Relaxed structures from a DFT study of these cases:
- Hf on Ga's site with added H near the interface of amorphous Al2O3 on amorphous InGaZnO4
- Hf on Ga's site near the interface of amorphous Al2O3 on amorphous InGaZnO4

They can include metastable forms and reference structures, such as a clean host or a free molecule. Learned potentials proposed many of the starting structures, and made any amorphous part.

A periodic cell (Al52Ga19HHfIn20O158Zn20), relaxed in r2SCAN:
271
Lattice="11 0 0 0 11 0 0 0 25.6374" pbc="T T T"
O 7.581 9.48 0.227
O 0.288 9.92 0.248
Ga 8.3 3.761 0.32
In 2.573 3.943 0.502
Zn 6.947 0.255 0.662
Zn 3.563 0.529 0.681
O 5.703 7.194 0.678
Ga 5.694 5.304 1.086
O 8.96 5.335 1.112
In 3.568 7.503 1.103
O 1.383 7.717 1.14
In 9.418 9.082 1.062
O 5.855 3.227 1.179
In 10.945 6.138 1.174
O 3.84 5.379 1.325
O 3.091 2.193 1.64
O 9.091 2.663 1.603
Zn 10.994 2.89 1.647
O 3.364 9.797 1.595
O 0.424 0.97 1.749
Zn 1.484 9.641 1.843
O 0.935 4.47 2.188
O 5.843 0.28 2.336
O 8.826 10.593 2.465
Ga 5.821 2.106 2.573
O 9.663 7.533 2.551
O 6.386 5.545 2.879
Zn 8.441 5.818 2.979
Ga 10.398 0.287 3.101
O 4.269 7.682 3.124
Ga 2.85 1.994 3.434
Zn 8.868 2.865 3.507
O 0.429 9.713 3.505
In 4.292 9.854 3.498
O 1.097 6.708 3.727
O 7.177 2.079 3.83
O 4.602 2.653 3.889
Zn 4.99 4.66 3.967
Ga 1.363 4.863 3.979
Ga 10.772 7.963 3.976
O 2.914 0.321 4.138
In 7.401 10.901 4.117
O 9.365 4.54 4.257
In 6.004 7.299 4.335
O 1.646 2.988 4.358
Zn 2.9 7.104 4.381
O 6.066 9.356 4.411
O 10.117 1.456 4.489
O 3.223 5.156 4.592
O 7.907 6.856 5.014
Zn 1.635 10.144 5.051
O 2.988 8.807 5.245
Ga 5.704 2.38 5.506
O 6.158 4.197 5.546
O 8.796 10.042 5.463
Zn 0.132 2.927 5.651
O 10.679 8.092 5.779
O 6.547 0.827 5.908
O 0.867 4.886 5.912
In 8.307 4.953 5.975
O 4.996 6.825 6.166
In 2.795 3.988 6.389
In 9.782 0.523 6.494
O 4.122 2.256 6.582
In 8.681 8.217 6.574
O 0.83 10.725 6.719
Zn 0.29 6.505 6.759
O 9.72 2.616 7.013
In 3.835 8.225 7.114
Zn 2.708 0.858 7.165
O 1.488 2.478 7.167
Zn 5.677 5.34 7.302
O 9.407 6.282 7.38
O 4.154 10.291 7.424
O 1.733 7.652 7.712
O 7.029 8.785 7.745
In 6.347 10.799 7.668
O 7.459 4.402 7.797
Ga 0.815 9.308 7.93
O 4.03 4.447 8.039
O 8.436 0.383 8.135
In 8.092 2.524 8.511
Ga 4.418 2.642 8.534
O 6.093 1.855 8.594
O 10.11 9.002 8.616
In 0.228 2.995 8.782
Zn 8.599 5.478 9.03
O 3.346 1.156 9.144
O 5.893 6.138 9.126
O 1.963 9.855 9.29
Ga 3.889 10.235 9.344
O 4.203 8.32 9.402
O 10.92 1.057 9.489
In 6.397 8.143 9.63
O 9.441 3.768 9.658
Zn 1.9 7.432 9.687
O 5.764 10.415 9.793
O 1.693 3.725 10.013
In 9.329 10.908 10.008
Zn 1.619 0.536 10.141
Ga 4.671 5.186 10.099
Ga 9.919 7.849 10.116
O 0.165 6.545 10.207
O 8.235 7.055 10.197
O 4.598 3.335 10.361
Zn 6.095 1.282 10.545
O 3.083 6.069 10.518
O 8.046 1.499 10.576
Ga 2.957 2.945 11.207
H 2.017 8.081 11.233
O 9.751 9.32 11.275
In 1.149 5.162 11.541
Hf 3.986 7.644 11.586
O 2.169 1.381 11.724
In 9.141 2.838 11.74
O 5.365 5.977 11.81
Zn 7.439 6.282 11.934
O 5.891 8.535 11.944
O 3.448 9.717 11.899
O 5.236 1.336 12.248
O 10.938 3.582 12.304
O 8.131 4.579 12.377
O 2.837 4.174 12.55
Zn 5.08 10.452 12.54
O 10.067 1.034 12.734
Ga 0.881 1.331 13.015
Ga 9.763 8.944 13.091
O 8.278 7.75 13.189
Zn 4.367 4.973 13.303
Ga 2.227 9.249 13.259
O 3.321 7.434 13.399
O 0.528 8.325 13.405
O 0.568 5.622 13.571
Ga 5.932 2.147 13.697
Ga 6.664 8.444 13.726
O 7.79 2.246 13.764
O 1.438 10.811 13.926
O 5.885 3.956 13.992
Al 7.776 4.128 14.045
Al 0.061 4.018 14.084
O 6.308 10.22 14.086
O 0.96 2.519 14.363
Al 0.634 6.997 14.583
O 9.457 9.946 14.581
In 9.309 1.081 14.776
O 9.432 3.859 14.853
O 7.476 5.633 15.028
O 3.078 9.271 15.038
O 5.728 7.643 15.2
O 4.116 5.741 15.27
Al 3.636 7.554 15.266
O 5.333 1.502 15.367
O 10.208 7.257 15.574
Al 1.92 10.474 15.637
O 1.976 6.806 15.66
Al 6.2 10.976 15.678
O 3.07 3.433 15.834
Al 5.815 5.707 15.774
Al 2.457 5.089 16.046
Al 8.654 6.52 16.043
Al 9.83 8.994 16.035
Al 1.409 2.552 16.09
O 0.669 4.308 16.058
O 7.838 0.353 16.229
O 2.246 1.025 16.315
Al 4.586 2.79 16.417
O 8.197 8.265 16.374
O 0.449 9.7 16.379
O 10.517 1.905 16.482
Al 9.801 3.603 16.67
O 5.732 4.135 16.751
O 5.527 9.784 16.78
Al 6.508 8.24 16.913
O 8.059 2.852 17.247
O 8.924 5.183 17.198
O 3.943 7.7 17.26
O 6.63 6.41 17.353
Al 7.261 4.375 17.612
O 2.725 10.185 17.695
Al 7.901 1.194 17.783
O 2.509 5.258 17.824
Al 4.19 9.338 17.84
O 4.294 1.961 17.931
Al 2.629 1.078 18.148
O 1.537 2.617 18.059
Al 0.978 9.613 18.087
Al 2.736 6.912 18.325
O 10.316 3.549 18.495
O 6.484 0.562 18.643
Al 10.883 1.824 18.643
Al 1.153 4.346 18.629
O 1.37 7.974 18.557
O 10.192 9.129 18.588
O 6.727 8.526 18.701
O 0.871 0.24 18.834
O 9.318 0.853 18.774
O 0.113 5.782 18.897
Al 7.194 6.815 19.139
Al 9.45 5.079 19.213
O 7.456 4.773 19.328
O 8.932 6.865 19.337
Al 10.689 7.472 19.284
Al 5.119 1.542 19.473
O 4.544 9.373 19.631
Al 9.475 10.337 19.668
Al 6.377 9.994 19.785
O 3.332 0.921 19.891
O 3.459 6.767 19.937
O 1.882 4.272 20.334
O 5.947 6.418 20.352
O 0.446 1.948 20.451
O 5.992 2.827 20.458
O 7.985 10.194 20.512
Al 0.97 0.231 20.726
Al 4.839 7.791 20.742
Al 6.156 4.651 20.786
O 5.564 0.378 20.876
O 9.768 4.731 20.943
O 2.064 9.785 20.856
Al 3.754 10.505 20.944
O 0.104 7.506 21.012
Al 2.951 5.503 21.053
O 10.437 10.408 21.099
Al 1.305 3.031 21.473
O 6.192 8.803 21.462
O 4.378 4.6 21.635
Al 6.597 1.68 21.823
Al 0.053 5.807 21.813
Al 1.663 8.197 21.779
O 3.611 8.251 22.017
Al 7.588 9.632 22.139
O 1.824 6.3 22.155
O 8.268 2.357 22.256
O 7.19 4.874 22.304
Al 8.875 4.214 22.393
O 1.003 0.496 22.543
O 2.696 2.482 22.501
O 0.439 3.998 22.64
O 3.868 10.951 22.759
Al 4.146 3.398 22.92
Al 10.61 10.262 22.883
O 6.98 0.116 23.009
O 9.056 9.093 22.996
O 5.614 2.426 23.129
O 9.782 5.958 23.092
Al 2.475 0.879 23.313
O 0.768 8.878 23.285
O 5.024 6.441 23.625
Al 4.141 7.91 23.646
Al 6.581 5.767 23.718
Al 5.347 10.831 23.743
Al 9.274 7.478 23.769
Al 8.713 1.741 23.877
O 10.002 0.544 24.199
O 9.319 3.557 24.212
O 7.578 7.174 24.205
Al 0.106 3.944 24.335
O 5.357 9.128 24.26
O 4.06 3.489 24.69
O 2.828 8.045 24.78
O 2.158 0.543 24.973
Al 5.715 2.656 25.023
Al 1.046 8.4 25.02
O 6.696 4.614 25.104
O 5.2 0.82 25.225
O 7.506 1.962 25.181
O 0.996 5.158 25.223
O 10.266 7.671 25.235
Al 6.554 8.226 25.216
O 0.594 2.585 25.349
Al 0.453 0.75 25.513

A periodic cell (Al52Ga19HHfIn20O158Zn20, charge +2), relaxed in r2SCAN:
271
Lattice="11 0 0 0 11 0 0 0 25.6374" pbc="T T T"
O 7.575 9.478 0.233
O 0.276 9.914 0.248
Ga 8.299 3.741 0.311
In 2.579 3.941 0.493
Zn 6.948 0.253 0.66
Zn 3.555 0.525 0.662
O 5.716 7.179 0.668
Ga 5.701 5.295 1.079
O 8.984 5.304 1.115
In 3.585 7.499 1.063
O 1.394 7.712 1.141
In 9.412 9.078 1.051
O 5.864 3.222 1.185
In 10.955 6.134 1.156
O 3.846 5.373 1.334
O 3.111 2.188 1.636
O 9.076 2.637 1.61
Zn 10.975 2.889 1.623
O 3.356 9.803 1.591
O 0.43 0.972 1.749
Zn 1.478 9.639 1.827
O 0.938 4.449 2.177
O 5.846 0.268 2.36
O 9.638 7.533 2.547
O 8.808 10.59 2.473
Ga 5.798 2.1 2.571
O 6.41 5.535 2.882
Zn 8.471 5.789 2.964
Ga 10.379 0.302 3.079
O 4.324 7.682 3.076
Ga 2.848 1.989 3.417
Zn 8.836 2.858 3.496
O 0.406 9.722 3.485
In 4.302 9.863 3.467
O 1.048 6.692 3.707
O 7.146 2.082 3.852
O 4.595 2.667 3.901
Zn 5 4.668 3.958
Ga 1.35 4.853 3.95
Ga 10.751 7.979 3.956
In 7.39 10.887 4.111
O 2.943 0.344 4.181
Zn 2.874 7.1 4.196
O 9.38 4.506 4.277
In 6.054 7.298 4.276
O 1.671 2.986 4.38
O 10.116 1.455 4.496
O 6.043 9.354 4.465
O 3.222 5.175 4.562
O 7.939 6.846 5.02
Zn 1.609 10.169 4.995
O 2.947 8.803 5.087
Ga 5.73 2.377 5.479
O 8.78 10.048 5.489
Zn 0.078 2.961 5.614
O 6.165 4.194 5.57
O 10.701 8.122 5.772
O 6.559 0.829 5.923
O 0.86 4.873 5.881
In 8.318 4.946 5.982
O 5.071 6.807 6.141
In 2.781 3.935 6.288
In 9.778 0.539 6.486
O 4.133 2.241 6.6
In 8.704 8.205 6.56
Zn 0.309 6.502 6.677
O 0.866 10.73 6.717
In 3.829 8.224 6.875
O 9.701 2.633 7.026
Zn 2.674 0.85 7.083
O 1.481 2.48 7.152
Zn 5.716 5.352 7.294
O 9.456 6.272 7.386
O 4.148 10.206 7.379
O 1.796 7.663 7.598
In 6.399 10.773 7.642
O 7.049 8.751 7.731
O 7.452 4.455 7.837
Ga 0.804 9.281 7.871
O 3.986 4.45 7.981
O 8.453 0.401 8.149
Ga 4.397 2.564 8.52
In 8.08 2.551 8.531
O 6.089 1.852 8.636
O 10.113 9.002 8.589
In 0.238 2.977 8.763
Zn 8.656 5.474 9.033
O 3.313 1.046 9.09
O 5.749 6.138 9.227
Ga 3.914 10.18 9.262
O 1.933 9.675 9.37
O 10.982 1.032 9.474
Zn 2.045 7.569 9.564
In 6.434 8.125 9.595
O 4.199 8.32 9.579
O 9.48 3.774 9.669
Ga 4.301 5.151 9.741
O 5.787 10.385 9.714
O 1.677 3.804 10.002
In 9.355 10.943 10.014
Zn 1.647 0.449 10.146
Ga 9.925 7.906 10.116
O 8.273 7.035 10.203
O 4.46 3.372 10.3
O 0.377 6.859 10.375
Zn 6.136 1.193 10.555
O 8.065 1.515 10.582
O 3.031 6.217 10.592
Ga 2.885 2.972 11.238
O 9.726 9.357 11.289
In 1.075 5.206 11.523
Hf 4.236 7.591 11.62
O 2.174 1.363 11.718
In 9.161 2.824 11.777
O 5.956 8.692 11.94
Zn 7.518 6.28 12.019
O 3.351 9.473 12.025
O 5.229 1.288 12.234
O 5.499 6.157 12.187
O 10.932 3.651 12.32
O 8.142 4.55 12.393
O 2.853 4.266 12.523
Zn 4.973 10.431 12.579
O 10.111 1.032 12.736
Ga 0.913 1.302 13.055
Ga 9.737 8.974 13.108
O 8.279 7.77 13.21
Zn 4.482 4.842 13.279
O 3.091 7.25 13.325
H 2.578 6.424 13.382
O 0.484 8.29 13.426
Ga 2.119 9.232 13.364
O 0.671 5.648 13.616
Ga 5.978 2.047 13.706
O 7.83 2.201 13.754
Ga 6.677 8.471 13.767
O 5.92 3.853 14.017
O 1.462 10.82 14.009
Al 0.097 4.036 14.115
Al 7.789 4.101 14.064
O 6.256 10.232 14.118
O 1.025 2.547 14.337
O 9.472 9.947 14.614
Al 0.574 6.998 14.683
In 9.327 1.065 14.803
O 9.449 3.854 14.848
O 7.464 5.629 15.013
O 3.088 9.195 15.018
O 5.686 7.655 15.206
O 4.115 5.741 15.282
O 5.337 1.481 15.384
Al 3.662 7.535 15.425
O 1.976 6.808 15.692
O 10.164 7.249 15.655
Al 1.986 10.445 15.729
Al 6.194 10.965 15.726
O 3.085 3.432 15.839
Al 5.82 5.701 15.787
O 0.681 4.31 16.039
Al 1.425 2.545 16.086
Al 2.461 5.074 16.072
Al 8.583 6.525 16.104
Al 9.81 9.006 16.106
O 7.843 0.32 16.247
O 2.283 1.034 16.323
O 10.54 1.901 16.447
Al 4.596 2.783 16.425
O 8.152 8.298 16.352
O 0.472 9.667 16.376
Al 9.8 3.587 16.672
O 5.739 4.135 16.759
O 5.495 9.773 16.805
Al 6.494 8.253 16.942
O 8.063 2.814 17.235
O 8.906 5.149 17.199
O 6.66 6.426 17.33
O 3.941 7.684 17.309
Al 7.266 4.323 17.629
O 2.719 10.152 17.634
Al 7.903 1.165 17.8
O 2.508 5.246 17.843
O 4.304 1.964 17.943
Al 4.186 9.329 17.894
O 1.536 2.615 18.057
Al 0.969 9.598 18.093
Al 2.638 1.092 18.158
Al 2.72 6.89 18.374
O 10.314 3.53 18.49
O 10.168 9.116 18.541
O 6.481 0.54 18.648
O 1.366 7.969 18.578
Al 10.892 1.813 18.663
Al 1.153 4.333 18.652
O 6.715 8.514 18.72
O 0.891 0.229 18.824
O 9.334 0.833 18.767
O 0.108 5.768 18.882
Al 9.447 5.064 19.212
Al 7.19 6.8 19.15
O 7.45 4.764 19.328
O 8.93 6.855 19.315
Al 10.681 7.454 19.281
Al 5.123 1.529 19.485
O 4.536 9.358 19.655
Al 9.47 10.316 19.664
Al 6.375 9.98 19.814
O 3.34 0.892 19.883
O 3.455 6.751 19.967
O 1.876 4.263 20.349
O 0.453 1.933 20.449
O 5.942 6.402 20.355
O 5.995 2.814 20.461
O 7.988 10.186 20.52
Al 0.974 0.214 20.726
Al 6.149 4.636 20.799
Al 4.843 7.773 20.767
O 5.566 0.366 20.888
O 9.765 4.726 20.939
O 2.063 9.771 20.852
O 0.099 7.49 21.006
Al 3.752 10.486 20.966
Al 2.948 5.486 21.082
O 10.447 10.377 21.082
Al 1.3 3.014 21.485
O 6.198 8.793 21.468
O 4.378 4.582 21.645
Al 6.604 1.67 21.828
Al 0.051 5.795 21.819
Al 1.658 8.185 21.782
O 3.609 8.259 22.021
O 1.818 6.295 22.169
Al 7.593 9.623 22.151
O 8.272 2.349 22.253
O 7.189 4.863 22.306
Al 8.875 4.204 22.393
O 0.997 0.486 22.537
O 2.693 2.469 22.506
O 0.428 3.986 22.638
O 3.867 10.945 22.77
Al 4.147 3.377 22.925
Al 10.607 10.25 22.876
O 6.99 0.11 23.017
O 9.063 9.083 22.998
O 5.614 2.405 23.135
O 9.783 5.942 23.097
Al 2.467 0.867 23.314
O 0.766 8.87 23.282
O 5.028 6.446 23.614
Al 4.146 7.916 23.644
Al 6.582 5.763 23.717
Al 5.352 10.834 23.748
Al 9.279 7.466 23.767
Al 8.71 1.726 23.872
O 10.002 0.534 24.196
O 9.316 3.545 24.216
O 7.583 7.168 24.203
Al 0.102 3.94 24.334
O 5.36 9.129 24.264
O 4.066 3.48 24.694
O 2.827 8.049 24.773
O 2.146 0.53 24.971
Al 5.719 2.65 25.024
Al 1.045 8.396 25.014
O 6.697 4.607 25.105
O 5.205 0.814 25.238
O 7.507 1.955 25.183
O 1.005 5.15 25.217
O 10.271 7.66 25.236
Al 6.56 8.221 25.209
O 0.591 2.579 25.347
Al 0.443 0.745 25.503

A periodic cell (Al52Ga19HHfIn20O158Zn20, charge +2), relaxed in r2SCAN:
271
Lattice="11 0 0 0 11 0 0 0 25.6374" pbc="T T T"
O 7.568 9.476 0.226
O 0.268 9.915 0.243
Ga 8.301 3.74 0.299
In 2.579 3.944 0.488
Zn 6.936 0.247 0.657
Zn 3.544 0.522 0.666
O 5.701 7.188 0.666
In 9.406 9.085 1.034
Ga 5.703 5.304 1.05
O 8.978 5.304 1.109
In 10.944 6.138 1.135
In 3.574 7.503 1.084
O 1.384 7.717 1.139
O 5.843 3.224 1.167
O 3.85 5.367 1.355
O 3.092 2.187 1.641
O 9.081 2.642 1.598
Zn 10.979 2.895 1.618
O 3.339 9.821 1.627
O 0.425 0.977 1.746
Zn 1.463 9.648 1.823
O 0.935 4.466 2.164
O 5.821 0.268 2.352
Ga 5.769 2.099 2.544
O 9.628 7.539 2.526
O 8.8 10.6 2.455
O 6.41 5.549 2.852
Zn 8.467 5.799 2.961
Ga 10.363 0.32 3.074
O 4.303 7.693 3.088
Ga 2.813 2.004 3.423
Zn 8.815 2.888 3.475
O 0.394 9.742 3.477
In 4.267 9.878 3.514
O 1.056 6.725 3.696
O 7.132 2.097 3.808
O 4.572 2.691 3.874
Zn 4.962 4.683 3.854
Ga 1.344 4.89 3.931
Ga 10.742 7.993 3.926
In 7.366 10.904 4.073
O 2.918 0.383 4.244
Zn 2.872 7.125 4.244
O 9.402 4.517 4.271
In 6.047 7.307 4.255
O 1.652 3.031 4.379
O 10.103 1.49 4.48
O 6.038 9.361 4.451
O 3.228 5.2 4.559
O 7.93 6.846 4.999
Zn 1.57 10.165 5.016
O 2.934 8.822 5.119
Ga 5.712 2.416 5.429
O 6.223 4.205 5.484
O 8.736 10.11 5.486
Zn 0.036 3.04 5.582
O 10.663 8.171 5.731
O 6.493 0.854 5.859
O 0.851 4.949 5.871
In 8.364 4.958 6.001
O 5.065 6.864 6.133
In 2.741 4.022 6.3
In 9.735 0.622 6.463
In 8.674 8.243 6.505
O 4.127 2.4 6.593
Zn 0.324 6.592 6.68
O 0.804 10.8 6.702
In 3.829 8.287 6.939
Zn 2.678 0.921 6.985
O 9.6 2.778 6.96
O 1.439 2.552 7.134
Zn 5.665 5.293 7.058
O 4.085 10.373 7.238
O 9.465 6.316 7.349
O 1.713 7.75 7.604
In 6.376 10.838 7.588
O 7.033 8.799 7.694
O 7.339 4.643 7.886
Ga 0.768 9.372 7.882
O 4.03 4.635 7.985
O 8.422 0.501 8.122
Ga 4.379 2.617 8.511
In 8.048 2.664 8.527
O 6.087 1.954 8.585
O 10.08 9.117 8.612
In 0.234 3.066 8.765
O 3.263 1.138 9.023
Zn 8.711 5.563 9.011
O 4.187 8.332 9.125
Ga 3.863 10.249 9.128
O 1.925 9.773 9.367
O 10.952 1.126 9.462
O 9.47 3.852 9.633
Zn 2.057 7.698 9.583
In 6.409 8.236 9.561
O 5.688 10.503 9.605
Ga 4.181 5.193 9.768
O 1.695 3.892 10
In 9.341 10.996 9.986
Zn 1.638 0.564 10.102
O 8.275 7.097 10.142
Ga 9.911 7.993 10.124
O 5.586 6.297 10.231
O 4.422 3.402 10.266
O 0.352 6.935 10.349
Zn 6.121 1.249 10.498
O 8.057 1.582 10.559
O 2.958 6.332 10.621
Ga 2.874 3.033 11.263
O 9.7 9.425 11.309
In 1.072 5.31 11.517
O 6.03 8.734 11.583
O 2.172 1.421 11.704
Hf 4.416 7.473 11.653
In 9.152 2.853 11.798
Zn 7.557 6.318 11.921
O 3.447 9.334 11.934
O 5.276 1.213 12.205
O 10.914 3.737 12.285
O 8.077 4.57 12.377
Zn 5.131 10.323 12.436
O 2.958 4.385 12.479
O 10.124 1.065 12.741
O 5.702 6.601 12.949
Ga 0.933 1.262 13.059
Ga 9.721 8.968 13.122
O 8.294 7.746 13.207
O 3.118 7.208 13.333
Ga 2.209 9.156 13.302
H 2.536 6.428 13.362
O 0.502 8.291 13.41
Zn 4.448 4.921 13.503
O 0.728 5.653 13.63
Ga 5.974 2.031 13.665
O 7.831 2.212 13.737
Ga 6.6 8.135 13.845
O 1.542 10.769 13.935
O 5.902 3.824 13.986
Al 0.099 4.049 14.094
Al 7.757 4.127 14.064
O 6.195 9.957 14.09
O 1.049 2.563 14.29
O 9.496 9.935 14.642
Al 0.599 7.017 14.682
In 9.302 1.045 14.79
O 9.445 3.897 14.827
O 3.111 9.156 15.013
O 7.434 5.612 15.085
O 5.327 1.404 15.319
O 4.103 5.711 15.373
O 5.668 7.595 15.443
Al 3.656 7.512 15.5
O 10.179 7.231 15.649
Al 6.161 10.849 15.637
O 1.97 6.791 15.728
Al 1.996 10.409 15.679
O 3.09 3.406 15.831
Al 5.808 5.719 15.919
O 0.68 4.284 16.035
Al 1.42 2.522 16.056
Al 2.442 5.046 16.102
Al 8.622 6.488 16.113
Al 9.819 8.981 16.135
O 7.788 0.296 16.195
O 2.261 1 16.287
O 10.533 1.892 16.393
Al 4.609 2.729 16.392
O 8.167 8.245 16.392
O 0.499 9.629 16.355
Al 9.801 3.573 16.657
O 5.742 4.088 16.776
O 5.511 9.758 16.853
Al 6.517 8.23 17.014
O 8.069 2.795 17.218
O 8.924 5.13 17.225
O 6.662 6.368 17.447
O 3.904 7.67 17.368
O 2.725 10.146 17.635
Al 7.273 4.304 17.654
Al 7.881 1.135 17.756
O 4.309 1.908 17.908
O 2.502 5.216 17.867
Al 4.184 9.317 17.914
O 1.533 2.579 18.04
Al 2.637 1.059 18.13
Al 0.977 9.578 18.074
Al 2.696 6.863 18.41
O 10.321 3.499 18.485
O 10.153 9.09 18.5
O 1.354 7.958 18.6
O 6.494 0.528 18.669
O 9.329 0.797 18.715
Al 10.888 1.784 18.658
Al 1.151 4.295 18.664
O 0.881 0.2 18.815
O 6.745 8.496 18.773
O 0.117 5.742 18.897
Al 9.455 5.034 19.224
Al 7.205 6.773 19.202
Al 10.681 7.433 19.29
O 7.473 4.716 19.365
O 8.942 6.827 19.353
Al 5.119 1.507 19.471
Al 9.464 10.294 19.641
O 4.543 9.34 19.671
Al 6.38 9.974 19.83
O 3.338 0.876 19.869
O 3.453 6.729 19.99
O 0.448 1.908 20.439
O 1.88 4.231 20.357
O 5.946 6.378 20.389
O 5.975 2.795 20.46
O 7.995 10.19 20.533
Al 0.976 0.189 20.711
Al 6.149 4.609 20.808
Al 4.846 7.756 20.784
O 5.558 0.351 20.895
O 9.778 4.696 20.948
O 2.071 9.756 20.854
O 0.103 7.473 21.015
Al 3.754 10.479 20.964
Al 2.946 5.459 21.097
O 10.451 10.346 21.059
Al 1.293 2.984 21.486
O 6.203 8.781 21.486
O 4.378 4.564 21.659
Al 6.596 1.655 21.821
Al 0.054 5.775 21.824
Al 1.665 8.168 21.784
O 3.607 8.241 22.032
O 8.264 2.334 22.248
O 1.817 6.273 22.18
Al 7.597 9.616 22.157
O 7.19 4.843 22.313
Al 8.872 4.181 22.393
O 0.988 0.473 22.525
O 2.689 2.444 22.505
O 0.435 3.965 22.641
O 3.861 10.929 22.77
Al 4.14 3.353 22.924
Al 10.607 10.236 22.861
O 6.993 0.104 23.025
O 9.07 9.075 22.996
O 5.608 2.385 23.135
O 9.784 5.926 23.101
Al 2.457 0.844 23.31
O 0.773 8.864 23.28
O 5.029 6.442 23.626
Al 6.584 5.759 23.708
Al 4.144 7.91 23.654
Al 5.348 10.83 23.746
Al 9.281 7.455 23.76
Al 8.695 1.705 23.867
O 9.997 0.525 24.188
O 9.313 3.529 24.211
O 7.583 7.166 24.198
Al 0.099 3.931 24.331
O 5.356 9.127 24.264
O 4.062 3.475 24.691
O 2.83 8.051 24.787
O 2.138 0.519 24.969
Al 5.712 2.638 25.019
Al 1.045 8.398 25.012
O 6.702 4.611 25.101
O 5.194 0.807 25.239
O 7.498 1.949 25.182
O 1.004 5.146 25.208
O 10.27 7.659 25.227
Al 6.554 8.218 25.202
O 0.592 2.576 25.345
Al 0.434 0.744 25.498
